Relaxed structures from a DFT study of N on O's site in a stack of amorphous Al2O3 between TaN(001) electrodes with 4.8 more O per nm²

They can include metastable forms and reference structures, such as a clean host or a free molecule. Learned potentials proposed many of the starting structures, and made any amorphous part.

A periodic cell (Al74N66O122Ta65), relaxed in r2SCAN:
327
Lattice="11.2093 0 0 0 11.2093 0 0.498 0.6534 28.3626" pbc="T T T"
N 8.279 6.149 0.038
N 5.531 7.93 0.019
N 9.91 8.821 0.031
N 0.659 0.16 0.1
Ta 2.863 0.561 0.109
N 9.181 1.959 0.131
N 2.352 2.773 0.111
N 6.647 3.665 0.092
N 10.828 4.524 0.082
N 3.886 5.367 0.078
Ta 7.707 8.36 0.099
Ta 0.954 9.143 0.113
N 3.115 9.632 0.08
Ta 5.282 10.139 0.112
N 7.497 10.599 0.097
Ta 9.687 10.987 0.203
N 4.556 3.123 2.043
N 5.952 5.825 2.008
Ta 1.288 7.218 2.013
Ta 4.893 0.91 2.133
N 0.295 2.35 2.101
N 1.728 5.037 2.1
Ta 0.366 0.227 2.22
N 2.648 0.67 2.237
N 7.058 1.521 2.21
Ta 8.13 6.239 2.229
N 10.364 6.639 2.219
N 3.529 7.479 2.24
Ta 5.809 7.94 2.15
Ta 10.122 8.873 2.183
Ta 7.232 10.461 2.216
Ta 9.301 1.908 2.304
Ta 2.404 2.912 2.304
Ta 6.554 3.797 2.283
N 8.721 4.077 2.258
Ta 10.907 4.382 2.285
Ta 3.87 5.259 2.273
Ta 3.047 9.607 2.259
N 8.004 8.41 2.368
N 0.969 9.373 2.42
N 5.132 9.951 2.444
N 9.402 10.939 2.394
Ta 2.702 0.761 4.32
Ta 11.2 2.296 4.314
Ta 4.275 3.228 4.271
Ta 1.868 4.865 4.343
Ta 6.208 5.759 4.26
N 1.397 6.996 4.259
N 6.45 3.511 4.425
N 10.792 4.511 4.407
N 8.366 6.371 4.445
N 5.591 7.872 4.383
N 9.998 8.86 4.435
N 3.178 9.845 4.431
N 7.554 10.487 4.377
N 0.633 0.124 4.484
N 4.812 1.047 4.454
Ta 6.947 1.328 4.472
N 8.993 2.05 4.461
N 4.01 5.461 4.465
Ta 3.429 7.626 4.514
Ta 7.693 8.395 4.51
Ta 9.672 11.093 4.519
N 2.111 2.766 4.584
Ta 8.551 4.218 4.566
Ta 10.511 6.721 4.614
Ta 1.062 9.153 4.618
Ta 5.345 10.075 4.642
N 4.505 3.169 6.468
N 7.064 1.564 6.575
Ta 9.292 1.754 6.626
N 0.121 2.482 6.574
Ta 6.656 3.788 6.561
Ta 10.863 4.638 6.566
N 1.761 5.031 6.574
Ta 3.903 5.168 6.647
N 6.016 5.852 6.575
Ta 8.166 6.093 6.633
Ta 1.216 7.147 6.577
Ta 5.645 8.015 6.632
Ta 10.118 8.745 6.615
Ta 2.987 9.583 6.581
Ta 7.198 10.537 6.565
N 9.39 10.784 6.632
Ta 0.358 0.271 6.692
N 2.624 0.615 6.658
N 8.826 3.939 6.7
N 3.46 7.415 6.702
N 7.858 8.364 6.721
Ta 4.857 1.116 6.808
Ta 2.28 2.849 6.785
N 0.911 9.36 6.849
N 10.262 6.66 6.854
N 5.046 10.136 6.881
Ta 6.824 1.455 8.743
N 9.106 1.9 8.741
N 10.838 4.516 8.73
N 7.343 10.55 8.732
Ta 9.679 11.046 8.748
Ta 4.337 3.184 8.766
N 6.477 3.635 8.786
Ta 1.784 4.762 8.795
N 4.04 5.349 8.774
N 1.343 7.03 8.76
N 9.953 8.815 8.803
N 3.024 9.628 8.784
Ta 11.33 2.382 8.927
Ta 8.6 4.064 8.864
N 8.165 6.241 8.857
Ta 3.541 7.525 8.926
N 5.672 7.792 8.926
N 0.508 11.364 8.907
Ta 2.496 0.699 8.955
N 4.695 0.943 8.995
N 2.222 2.737 9.027
Ta 7.704 8.435 9.021
Ta 5.229 9.956 9.003
Ta 10.458 6.713 9.071
Ta 0.9 9.121 9.143
Ta 6.146 5.626 9.373
O 8.811 3.939 10.72
O 3.403 7.276 10.731
O 6.617 1.354 10.757
O 11.243 2.32 10.807
O 4.235 2.982 10.844
O 7.975 8.768 10.833
O 2.785 0.679 10.881
O 1.782 4.852 10.877
O 10.579 6.428 10.913
O 0.862 9.216 10.933
O 5 10.25 10.937
O 9.688 11.138 10.857
Al 4.704 1.124 10.983
O 6.16 5.342 11.158
Al 2.889 3.717 11.775
Al 8.875 9.889 11.836
Al 10.642 1.075 11.861
Al 0.683 5.855 11.919
Al 7.693 1.599 12.127
Al 9.617 3.888 12.259
Al 3.302 6.833 12.415
Al 4.3 9.657 12.466
O 9.359 2.136 12.59
O 4.459 0.961 12.75
O 1.54 7.23 12.692
Al 0.947 9.138 12.736
Al 2.468 0.726 12.759
Al 6.699 4.706 12.769
O 3.436 5.093 12.846
O 10.16 9.193 12.806
O 2.618 9.976 12.777
O 7.898 11.123 12.765
O 2.155 2.568 12.868
O 6.616 2.853 12.854
O 11.195 4.509 12.93
O 4.569 7.921 12.904
O 0.584 11.497 12.964
O 8.453 4.871 13.125
O 7.083 7.072 13.199
Al 5.445 1.944 13.861
Al 6.07 8.301 13.933
Al 8.445 6.401 14.017
O 5.173 9.947 14.034
O 5.699 4.904 14.211
Al 0.693 3.603 14.367
Al 3.941 4.567 14.519
O 10.009 7.098 14.497
Al 9.961 8.986 14.574
O 7.848 9.171 14.555
O 0.614 9.281 14.637
Al 7.936 11.024 14.563
O 2.682 0.433 14.755
O 6.635 1.054 14.843
O 4.249 2.768 14.822
O 9.74 11.111 14.919
Al 0.415 11.465 14.863
O 0.763 2.005 15.029
O 2.238 4.115 15.17
Al 3.886 10.388 15.229
Al 2.606 2.169 15.469
O 10.616 4.228 15.556
Al 6.035 5.97 15.596
O 7.806 6.032 15.567
O 3.961 6.086 15.598
O 5.779 7.802 15.634
Al 10.784 5.996 15.71
O 1.26 6.524 15.766
O 3.109 8.872 15.818
Al 1.411 8.335 15.961
Al 7.725 8.912 16.36
O 9.648 9.131 16.403
O 7.685 10.758 16.55
Al 6.316 0.741 16.587
O 4.8 11.027 16.628
Al 2.533 5.356 16.652
Al 4.225 7.731 16.651
O 0.397 11.137 16.665
Al 9.751 11.037 16.899
Al 9.735 3.446 16.981
O 8.112 4.011 17.108
O 9.68 1.694 17.245
O 2.531 1.869 17.234
O 9.956 6.217 17.213
O 6.077 5.454 17.284
O 3.938 4.266 17.352
Al 8.075 5.881 17.448
O 6.22 2.06 17.596
O 0.665 8.316 17.551
N 7.856 7.735 17.666
Al 9.907 7.911 17.73
O 1.512 4.313 17.756
Al 1.563 0.483 17.895
Al 6.53 3.705 17.87
O 3.091 6.856 17.869
O 5.011 8.758 17.971
O 2.616 10.409 18.34
Al 4.322 10.387 18.288
Al 2.961 3.253 18.413
O 10.203 3.837 18.706
Al 4.653 5.369 18.686
Al 1.724 7.666 18.842
Al 6.472 8.043 18.802
O 9.58 10.915 18.772
Al 10.011 1.46 18.998
Al 0.486 4.703 19.065
O 0.572 1.277 19.237
O 8.066 5.43 19.273
O 5.801 4.135 19.425
O 9.921 8.252 19.398
O 0.602 6.38 19.451
O 5.626 6.702 19.547
O 3.289 4.657 19.701
O 7.253 9.313 19.702
O 5.096 11.146 19.683
O 3.093 1.995 19.864
Al 9.007 9.676 20.044
Al 9.017 4.223 20.183
O 9.222 2.295 20.388
O 0.935 3.769 20.532
Al 6.602 5.475 20.504
O 1.541 8.416 20.458
Al 1.457 2.075 20.553
Al 11.029 7.631 20.634
Al 6.449 10.502 20.761
Al 4.378 1.16 20.983
O 8.177 10.974 21.113
O 10.059 5.306 21.289
O 7.595 4.233 21.388
Al 3.664 4.367 21.368
O 9.97 9.016 21.552
Al 8.718 1.272 21.733
O 4.961 5.52 21.703
O 5.92 0.672 21.844
O 7.689 6.831 21.819
Al 0.603 4.915 21.947
O 5.872 9.151 21.878
O 3.534 11.064 21.99
O 4.23 2.796 22.057
O 0.561 6.839 22.145
O 1.383 1.438 22.174
Al 1.748 8.201 22.301
O 2.354 4.941 22.527
O 10.156 0.613 22.58
Al 9.077 6.094 22.593
O 3.52 8.162 22.603
O 1.076 9.859 22.689
Al 6.885 8.012 22.816
Al 4.462 9.738 22.806
Al 10.519 10.08 22.769
Al 4.37 6.619 22.924
O 7.725 2.062 22.974
O 11.161 3.58 22.993
Al 7.442 3.789 23.046
Al 2.111 11.23 23.011
Al 11.198 1.87 23.315
Al 6.508 0.785 23.516
O 8.767 4.732 23.717
Al 4.54 3.035 23.806
O 5.831 7.021 23.819
O 9.775 7.142 23.908
O 5.977 4.123 23.96
O 7.792 8.83 24.058
O 5.607 10.35 24.087
O 5.14 1.528 24.426
O 3.873 5.728 24.378
O 1.589 7.844 24.351
O 3.179 10.334 24.378
O 1.077 0.821 24.546
O 2.889 3.182 24.544
Al 2.302 4.92 24.475
O 10.336 9.774 24.518
Al 10.233 4.102 24.561
O 0.489 5.251 24.629
O 10.001 2.321 24.657
Al 11.343 6.949 24.728
O 7.789 11.429 24.691
Al 5.547 5.565 25.04
Al 9.216 8.418 25.093
Al 6.996 9.93 25.278
Al 4.517 11.309 25.33
Al 2.498 8.949 25.351
Al 8.879 1.313 25.515
Al 2.091 2.003 25.559
Al 11.315 10.785 25.571
O 9.547 4.576 26.242
O 5.011 4.205 26.329
O 2.3 5.346 26.316
O 6.521 6.344 26.321
O 10.593 7.569 26.253
O 3.811 8.337 26.322
O 3.308 1.044 26.374
O 8.18 9.107 26.43
O 1.359 9.879 26.375
O 7.755 2.224 26.48
O 0.877 2.836 26.456
O 5.755 10.671 26.467
O 10.105 11.634 26.489
Ta 9.301 4.671 28.007
Ta 4.937 3.902 28.102
Ta 2.272 5.525 28.085
Ta 6.684 6.506 28.142
N 1.8 7.622 28.139
Ta 3.881 8.166 28.206
N 5.402 1.776 28.251
Ta 7.439 2.118 28.294
Ta 0.578 2.969 28.301
Ta 10.921 7.459 28.271

A periodic cell (Al74N66O122Ta65), relaxed in r2SCAN:
327
Lattice="11.2093 0 0 0 11.2093 0 0.498 0.6534 28.3626" pbc="T T T"
N 8.282 6.153 0.039
N 5.535 7.937 0.02
N 9.914 8.83 0.037
N 0.662 0.165 0.095
Ta 2.862 0.562 0.114
N 9.182 1.967 0.133
N 2.355 2.78 0.113
N 6.651 3.671 0.094
N 10.827 4.53 0.081
N 3.89 5.37 0.079
Ta 7.713 8.368 0.109
Ta 0.958 9.148 0.115
N 3.117 9.636 0.071
Ta 5.285 10.146 0.12
N 7.5 10.607 0.1
Ta 9.688 10.993 0.21
N 4.561 3.131 2.047
N 5.956 5.827 2.006
Ta 1.297 7.219 2.007
Ta 4.891 0.917 2.136
N 0.3 2.347 2.105
N 1.731 5.043 2.096
Ta 0.368 0.221 2.216
N 2.646 0.679 2.244
N 7.059 1.521 2.219
Ta 8.134 6.246 2.229
N 10.37 6.647 2.228
N 3.533 7.484 2.241
Ta 5.814 7.942 2.152
Ta 10.121 8.888 2.189
Ta 7.24 10.46 2.217
Ta 9.306 1.912 2.307
Ta 2.405 2.919 2.307
Ta 6.562 3.8 2.287
N 8.725 4.081 2.258
Ta 10.909 4.386 2.288
Ta 3.874 5.262 2.274
Ta 3.063 9.625 2.254
N 8.007 8.412 2.381
N 0.981 9.37 2.421
N 9.403 10.948 2.409
N 5.146 9.959 2.456
Ta 2.714 0.758 4.33
Ta 11.202 2.298 4.316
Ta 4.278 3.223 4.279
Ta 1.871 4.865 4.337
Ta 6.211 5.761 4.261
N 1.404 7 4.259
N 6.455 3.513 4.427
N 10.797 4.517 4.409
N 8.375 6.371 4.444
N 5.593 7.871 4.381
N 10 8.866 4.445
N 3.18 9.842 4.432
N 7.548 10.485 4.387
N 0.633 0.129 4.483
N 4.825 1.043 4.455
Ta 6.958 1.332 4.487
N 9.001 2.055 4.464
N 4.013 5.46 4.467
Ta 3.434 7.628 4.518
Ta 7.697 8.393 4.528
Ta 9.67 11.094 4.542
N 2.112 2.764 4.584
Ta 8.556 4.22 4.57
Ta 10.519 6.73 4.618
Ta 1.063 9.155 4.622
Ta 5.345 10.069 4.657
N 4.513 3.159 6.472
N 7.075 1.573 6.587
Ta 9.297 1.754 6.633
N 0.126 2.484 6.574
Ta 6.66 3.79 6.561
Ta 10.878 4.636 6.567
N 1.772 5.031 6.572
N 6.02 5.849 6.583
Ta 8.17 6.101 6.634
Ta 1.225 7.145 6.58
Ta 5.657 8.01 6.63
Ta 10.114 8.74 6.626
Ta 2.981 9.584 6.584
Ta 7.202 10.545 6.582
Ta 0.362 0.272 6.695
N 2.632 0.613 6.657
N 8.831 3.945 6.704
Ta 3.91 5.163 6.651
N 3.468 7.418 6.706
N 7.86 8.37 6.741
N 9.397 10.782 6.659
Ta 4.871 1.101 6.806
Ta 2.285 2.849 6.781
N 10.27 6.654 6.859
N 0.904 9.354 6.856
N 5.05 10.119 6.899
N 10.846 4.512 8.729
Ta 6.833 1.455 8.757
N 9.108 1.896 8.751
Ta 4.34 3.184 8.766
N 6.488 3.635 8.781
Ta 1.789 4.759 8.797
N 4.039 5.348 8.779
N 1.347 7.028 8.764
N 9.956 8.805 8.822
N 3.027 9.624 8.787
N 7.349 10.541 8.752
Ta 9.675 11.035 8.777
Ta 11.328 2.371 8.931
Ta 8.608 4.067 8.868
N 8.172 6.243 8.86
Ta 3.535 7.518 8.936
N 5.674 7.796 8.926
N 0.507 11.353 8.915
Ta 2.499 0.694 8.952
N 4.698 0.943 8.994
N 2.222 2.733 9.021
Ta 5.238 9.956 9.017
Ta 10.465 6.705 9.084
Ta 7.715 8.431 9.063
Ta 0.908 9.12 9.161
Ta 6.145 5.628 9.365
O 8.843 3.968 10.711
O 3.409 7.276 10.74
O 6.62 1.369 10.763
O 11.241 2.3 10.806
O 4.235 2.981 10.837
O 2.793 0.667 10.873
O 1.782 4.848 10.879
O 10.598 6.426 10.923
O 7.957 8.747 10.88
O 0.887 9.211 10.946
O 5.013 10.25 10.942
O 9.665 11.098 10.871
Al 4.712 1.131 10.987
O 6.154 5.351 11.144
Al 2.893 3.719 11.771
Al 10.614 1.057 11.853
Al 0.701 5.857 11.938
Al 8.838 9.876 11.922
Al 7.672 1.625 12.167
Al 9.629 3.883 12.256
Al 3.325 6.854 12.433
Al 4.331 9.671 12.484
O 9.357 2.141 12.576
Al 2.458 0.724 12.738
O 1.559 7.229 12.713
O 4.466 0.949 12.752
O 2.175 2.554 12.849
O 6.601 2.901 12.845
Al 6.698 4.823 12.806
O 3.444 5.099 12.845
Al 0.922 9.153 12.76
O 10.184 9.183 12.819
O 2.641 9.968 12.798
O 7.873 11.159 12.779
O 11.202 4.507 12.944
O 4.631 7.929 12.888
O 0.571 11.481 12.937
O 8.482 4.848 13.14
O 6.985 6.833 13.257
Al 5.442 1.978 13.848
Al 6.183 8.296 13.899
Al 8.467 6.362 14.052
O 5.189 9.936 14.07
O 5.666 4.816 14.262
O 7.886 9.084 14.261
Al 0.637 3.612 14.401
Al 3.909 4.538 14.513
O 10.008 7.074 14.518
Al 9.843 8.976 14.605
O 0.598 9.332 14.636
Al 7.82 10.886 14.59
O 2.6 0.426 14.719
O 6.623 1.066 14.819
O 4.202 2.738 14.82
Al 0.435 11.428 14.831
O 0.721 1.999 15.005
O 9.65 11.095 14.982
O 2.203 4.122 15.167
Al 3.81 10.381 15.17
Al 2.564 2.147 15.452
O 10.585 4.232 15.6
Al 6.023 5.941 15.567
O 7.797 5.926 15.571
O 3.938 6.103 15.577
O 5.807 7.787 15.625
Al 10.783 6.006 15.747
O 1.251 6.544 15.816
O 3.066 8.859 15.776
Al 1.348 8.388 15.984
O 9.8 9.144 16.422
Al 6.183 0.713 16.502
O 7.295 10.502 16.469
Al 2.512 5.348 16.629
Al 4.175 7.721 16.59
O 0.468 11.15 16.649
O 4.605 11.139 16.575
Al 6.744 8.836 16.939
Al 9.882 10.939 16.878
Al 9.715 3.431 17.023
O 2.505 1.889 17.23
O 8.083 3.991 17.243
O 9.936 6.221 17.234
O 9.691 1.678 17.267
O 3.938 4.265 17.324
O 6.051 5.457 17.272
Al 8.059 5.846 17.376
O 6.171 2.018 17.534
O 0.791 8.356 17.623
N 7.842 7.674 17.699
Al 9.736 7.93 17.684
O 5.091 8.873 17.715
Al 6.411 3.668 17.774
O 1.513 4.323 17.761
Al 1.587 0.488 17.914
O 3.213 6.837 17.926
Al 4.314 10.411 18.241
Al 2.967 3.258 18.4
O 2.625 10.43 18.427
Al 4.619 5.453 18.636
O 10.175 3.932 18.727
O 9.602 10.866 18.736
Al 1.8 7.668 18.872
Al 9.99 1.409 19.001
Al 0.498 4.72 19.076
O 0.555 1.266 19.246
O 5.754 4.064 19.357
O 8.026 5.627 19.357
Al 7.301 7.411 19.434
O 9.879 8.174 19.393
O 0.668 6.384 19.477
O 5.68 6.654 19.638
O 5.148 11.097 19.645
O 3.302 4.662 19.687
O 7.373 9.136 19.822
O 3.098 1.987 19.854
Al 9.079 9.692 20.057
Al 8.997 4.28 20.17
O 9.206 2.315 20.358
Al 1.457 2.058 20.548
O 0.961 3.766 20.536
O 1.591 8.413 20.491
Al 6.359 5.233 20.551
Al 11.083 7.655 20.604
Al 6.475 10.419 20.73
Al 4.395 1.115 20.962
O 8.189 11.004 21.031
O 10.049 5.295 21.281
O 7.56 4.235 21.384
Al 3.565 4.309 21.365
O 10.062 9.078 21.504
Al 8.712 1.286 21.706
O 4.914 5.407 21.73
O 7.813 6.994 21.74
O 5.935 0.623 21.822
O 5.87 9.133 21.89
O 4.208 2.762 22.047
Al 0.587 4.917 21.95
O 3.537 11.045 21.975
O 0.534 6.843 22.142
O 1.386 1.438 22.175
Al 1.754 8.187 22.34
O 2.33 4.946 22.539
O 10.151 0.626 22.561
Al 9.12 6.153 22.58
O 3.538 8.134 22.622
O 1.1 9.859 22.715
Al 6.91 8.031 22.822
Al 4.463 9.729 22.811
Al 10.552 10.104 22.776
O 7.715 2.063 22.947
Al 4.388 6.589 22.92
O 11.152 3.584 22.99
Al 2.127 11.237 23.015
Al 7.461 3.787 23.062
Al 11.193 1.875 23.317
Al 6.506 0.77 23.5
O 8.773 4.771 23.686
Al 4.539 3.023 23.794
O 5.897 6.938 23.753
O 9.792 7.173 23.915
O 5.986 4.098 23.961
O 7.796 8.838 24.077
O 5.61 10.338 24.092
O 5.137 1.514 24.405
O 3.889 5.727 24.381
O 1.594 7.838 24.351
O 3.186 10.336 24.375
O 1.076 0.834 24.546
O 2.894 3.189 24.541
Al 2.306 4.928 24.496
O 10.338 9.798 24.517
O 9.981 2.332 24.646
Al 10.228 4.114 24.561
O 0.486 5.257 24.629
O 7.789 11.439 24.681
Al 11.345 6.954 24.758
Al 5.561 5.537 25.049
Al 9.229 8.439 25.113
Al 7.002 9.944 25.293
Al 4.52 11.309 25.335
Al 2.503 8.952 25.354
Al 8.875 1.319 25.523
Al 2.094 2.014 25.565
Al 11.32 10.8 25.579
O 9.536 4.585 26.233
O 5.021 4.199 26.332
O 2.302 5.357 26.319
O 6.518 6.354 26.316
O 10.592 7.587 26.26
O 3.819 8.342 26.316
O 3.312 1.05 26.37
O 8.188 9.127 26.439
O 1.362 9.884 26.371
O 7.75 2.228 26.485
O 0.878 2.846 26.456
O 5.763 10.684 26.471
O 10.107 11.647 26.49
Ta 9.302 4.678 28.005
Ta 4.939 3.903 28.11
Ta 2.275 5.536 28.094
Ta 6.688 6.515 28.142
N 1.804 7.634 28.13
Ta 3.881 8.172 28.209
N 5.401 1.779 28.253
Ta 7.438 2.122 28.303
Ta 0.581 2.977 28.308
Ta 10.928 7.464 28.295

A periodic cell (Al74N66O122Ta65), relaxed in r2SCAN:
327
Lattice="11.2093 0 0 0 11.2093 0 0.498 0.6534 28.3626" pbc="T T T"
N 8.309 6.154 0.039
N 5.559 7.939 0.019
N 9.936 8.831 0.033
N 0.685 0.167 0.093
Ta 2.885 0.57 0.11
N 9.204 1.965 0.13
N 2.373 2.777 0.109
N 6.669 3.67 0.096
N 10.853 4.529 0.084
N 3.911 5.369 0.079
Ta 7.736 8.364 0.102
Ta 0.979 9.149 0.112
N 3.139 9.638 0.074
Ta 5.304 10.146 0.116
N 7.519 10.607 0.095
Ta 9.71 10.995 0.205
N 4.572 3.126 2.045
N 5.967 5.834 2.015
Ta 1.306 7.22 2.01
Ta 4.905 0.913 2.129
N 0.307 2.352 2.098
N 1.747 5.041 2.094
Ta 0.379 0.229 2.213
N 2.661 0.67 2.241
N 7.07 1.52 2.207
Ta 8.146 6.238 2.228
N 10.38 6.641 2.222
N 3.546 7.479 2.237
Ta 5.823 7.951 2.152
Ta 10.135 8.874 2.183
Ta 7.247 10.457 2.211
Ta 9.314 1.905 2.302
Ta 2.416 2.912 2.301
Ta 6.571 3.799 2.281
N 8.739 4.077 2.253
Ta 10.927 4.386 2.285
Ta 3.886 5.257 2.269
Ta 3.055 9.604 2.252
N 8.02 8.407 2.36
N 0.979 9.374 2.417
N 5.14 9.959 2.446
N 9.414 10.937 2.4
Ta 2.705 0.756 4.325
Ta 11.2 2.29 4.31
Ta 4.275 3.219 4.271
Ta 1.866 4.859 4.333
Ta 6.208 5.75 4.258
N 1.406 6.994 4.253
N 4.818 1.038 4.444
N 6.451 3.501 4.42
N 10.791 4.508 4.402
N 8.367 6.367 4.442
N 5.594 7.863 4.376
N 9.997 8.86 4.432
N 3.176 9.839 4.425
N 7.55 10.484 4.374
N 0.629 0.121 4.479
Ta 6.953 1.325 4.47
N 8.997 2.048 4.454
N 4.008 5.455 4.461
Ta 3.435 7.623 4.515
Ta 7.694 8.392 4.494
Ta 9.668 11.088 4.53
N 2.108 2.761 4.574
Ta 8.549 4.213 4.558
Ta 10.515 6.722 4.604
Ta 1.06 9.148 4.612
Ta 5.341 10.066 4.641
N 4.501 3.15 6.461
N 2.616 0.604 6.648
N 7.06 1.559 6.569
Ta 9.286 1.742 6.616
N 11.323 2.476 6.562
Ta 6.647 3.78 6.554
Ta 10.854 4.625 6.557
N 1.752 5.022 6.559
Ta 3.892 5.154 6.642
N 6.006 5.841 6.575
Ta 8.157 6.083 6.626
Ta 1.207 7.136 6.57
Ta 5.631 8.002 6.62
Ta 10.106 8.729 6.609
Ta 2.969 9.573 6.575
Ta 7.187 10.532 6.563
N 9.384 10.77 6.647
Ta 0.35 0.264 6.69
N 8.816 3.926 6.682
N 3.448 7.404 6.7
N 7.842 8.356 6.708
Ta 4.856 1.091 6.791
Ta 2.273 2.842 6.771
N 10.252 6.645 6.847
N 0.892 9.347 6.845
N 5.035 10.113 6.886
Ta 6.808 1.438 8.732
N 9.084 1.885 8.731
Ta 4.314 3.174 8.749
N 10.812 4.498 8.717
N 7.322 10.535 8.726
N 6.458 3.62 8.768
Ta 8.583 4.058 8.84
Ta 1.748 4.753 8.778
N 4.016 5.335 8.77
N 1.317 7.015 8.752
N 9.936 8.796 8.793
N 3.002 9.611 8.779
Ta 9.653 11.033 8.757
Ta 2.472 0.679 8.938
Ta 11.303 2.354 8.917
N 8.148 6.23 8.851
Ta 3.518 7.506 8.923
N 5.65 7.779 8.917
N 0.482 11.337 8.912
N 4.675 0.934 8.978
N 2.196 2.725 9.009
Ta 7.691 8.416 9.008
Ta 5.209 9.942 9.012
Ta 10.43 6.691 9.074
Ta 0.875 9.102 9.145
Ta 6.12 5.608 9.356
O 6.593 1.338 10.749
O 8.767 3.926 10.698
O 3.352 7.254 10.721
O 11.212 2.296 10.794
O 4.216 2.975 10.827
O 1.676 4.808 10.84
O 7.964 8.761 10.805
O 2.776 0.652 10.851
O 10.539 6.404 10.912
O 0.807 9.198 10.932
O 4.979 10.23 10.929
O 9.613 11.128 10.875
Al 4.679 1.12 10.975
O 6.118 5.291 11.136
Al 2.808 3.676 11.702
Al 10.593 1.071 11.856
Al 0.637 5.824 11.933
Al 8.821 9.858 11.865
Al 7.654 1.526 12.135
Al 9.522 3.894 12.252
Al 3.238 6.858 12.414
Al 4.258 9.682 12.477
O 9.299 2.131 12.578
Al 2.429 0.691 12.726
O 4.44 0.904 12.739
Al 6.588 4.543 12.709
O 1.47 7.226 12.695
Al 0.896 9.145 12.739
O 2.566 9.977 12.744
O 2.189 2.499 12.806
O 3.261 5.09 12.77
O 10.107 9.172 12.833
O 7.833 11.078 12.816
O 6.565 2.74 12.902
O 4.493 7.951 12.909
O 0.537 11.471 12.931
O 11.091 4.497 12.954
O 8.311 4.878 13.071
O 7.067 7.304 13.104
Al 5.382 1.849 13.921
Al 8.265 6.432 13.938
O 5.505 4.893 14.039
Al 6.018 8.379 13.977
O 5.117 9.995 14.051
Al 3.753 4.465 14.381
Al 0.46 3.651 14.472
O 9.812 7.089 14.529
Al 9.93 8.969 14.609
O 0.58 9.312 14.632
Al 7.918 11.016 14.627
O 7.773 9.187 14.701
O 2.62 0.417 14.752
O 4.142 2.735 14.794
Al 0.35 11.459 14.826
O 9.706 11.165 14.913
O 6.604 1.043 14.971
O 0.66 2.011 14.95
O 2.062 4.116 15.139
Al 3.848 10.399 15.271
Al 2.481 2.155 15.407
O 7.489 5.922 15.405
O 3.784 5.844 15.549
Al 5.681 5.954 15.465
O 5.508 7.741 15.532
O 10.446 4.287 15.628
Al 10.551 6.094 15.798
O 3.081 8.885 15.837
O 1.03 6.625 15.869
Al 1.337 8.486 16.06
O 9.752 9.143 16.405
Al 2.31 5.504 16.515
Al 7.999 8.946 16.501
O 0.395 11.196 16.641
Al 6.378 0.639 16.718
O 7.782 10.75 16.655
O 4.793 11.043 16.668
Al 4.205 7.8 16.754
Al 9.789 11.011 16.92
Al 9.518 3.566 17.079
O 2.474 1.919 17.18
O 7.793 3.991 17.245
O 5.781 5.812 17.24
Al 7.617 5.808 17.162
O 9.596 6.029 17.222
O 9.639 1.794 17.276
O 4.558 3.714 17.574
N 7.639 7.657 17.66
O 1.052 8.559 17.709
O 1.747 4.355 17.766
O 3.154 6.738 17.839
Al 1.525 0.555 17.885
O 6.506 1.681 18.016
Al 6.271 3.355 18.036
O 4.904 8.822 18.067
Al 3.124 3.178 18.392
Al 4.293 10.487 18.351
O 2.631 10.636 18.48
Al 9.115 7.041 18.568
O 10.23 3.935 18.725
Al 4.791 5.388 18.714
Al 6.35 8.127 18.85
O 9.663 10.958 18.792
Al 1.85 7.629 18.871
Al 10.016 1.511 18.993
Al 0.609 4.679 19.047
O 0.579 1.382 19.23
O 8.267 5.713 19.418
O 0.618 6.379 19.396
O 9.952 8.227 19.401
O 6.063 4.295 19.495
O 3.437 4.649 19.674
O 5.649 6.772 19.671
O 7.318 9.344 19.665
O 5.123 11.133 19.755
O 3.163 2.006 19.878
Al 9.093 9.733 20.021
Al 9.088 4.273 20.239
O 9.261 2.353 20.404
Al 1.52 2.09 20.55
O 1.031 3.802 20.536
O 1.684 8.362 20.5
Al 6.683 5.611 20.635
Al 11.155 7.709 20.627
Al 6.521 10.534 20.766
Al 4.433 1.164 21.015
O 8.245 10.998 21.106
O 10.135 5.31 21.34
O 7.692 4.314 21.436
Al 3.736 4.393 21.369
O 10.096 9.096 21.501
Al 8.77 1.302 21.736
O 5.032 5.532 21.759
O 5.995 0.701 21.86
O 7.746 6.871 21.86
O 5.946 9.176 21.88
Al 0.669 4.942 21.963
O 3.6 11.09 22.028
O 4.291 2.821 22.064
O 0.61 6.866 22.147
O 1.442 1.449 22.171
Al 1.824 8.201 22.352
O 2.426 4.986 22.524
O 10.213 0.643 22.577
Al 9.146 6.114 22.623
O 3.597 8.185 22.643
O 1.15 9.872 22.702
Al 4.53 9.759 22.814
Al 10.597 10.119 22.77
Al 6.934 8.051 22.854
O 7.785 2.092 22.982
O 11.245 3.598 23.009
Al 4.428 6.639 22.964
Al 2.171 11.251 23.031
Al 7.515 3.816 23.08
Al 11.258 1.889 23.317
Al 6.564 0.814 23.533
Al 4.596 3.061 23.817
O 8.836 4.761 23.754
O 5.891 7.046 23.849
O 9.834 7.187 23.906
O 6.041 4.141 23.98
O 7.856 8.872 24.067
O 5.663 10.372 24.093
O 5.19 1.551 24.436
O 3.929 5.745 24.406
O 1.645 7.858 24.354
O 3.231 10.356 24.402
O 1.13 0.843 24.547
O 2.937 3.206 24.542
Al 2.355 4.943 24.489
O 10.393 9.806 24.515
Al 10.304 4.115 24.581
O 0.542 5.283 24.626
O 10.053 2.338 24.654
Al 11.391 6.976 24.741
O 7.839 11.456 24.702
Al 5.6 5.572 25.067
Al 9.274 8.453 25.105
Al 7.046 9.959 25.292
Al 4.561 11.332 25.338
Al 2.55 8.969 25.361
Al 8.928 1.342 25.523
Al 2.137 2.033 25.563
Al 11.365 10.814 25.577
O 5.048 4.208 26.334
O 9.6 4.583 26.253
O 2.335 5.356 26.322
O 6.57 6.352 26.336
O 10.632 7.594 26.253
O 3.853 8.338 26.325
O 3.348 1.067 26.375
O 8.225 9.128 26.436
O 1.398 9.891 26.376
O 7.792 2.245 26.481
O 0.91 2.856 26.45
O 5.796 10.686 26.471
O 10.148 11.653 26.49
Ta 9.329 4.679 28.014
Ta 4.96 3.902 28.107
Ta 2.297 5.536 28.093
N 1.83 7.632 28.137
N 5.427 1.779 28.247
Ta 6.714 6.514 28.159
Ta 3.908 8.171 28.21
Ta 7.462 2.124 28.294
Ta 0.602 2.971 28.3
Ta 10.949 7.465 28.284
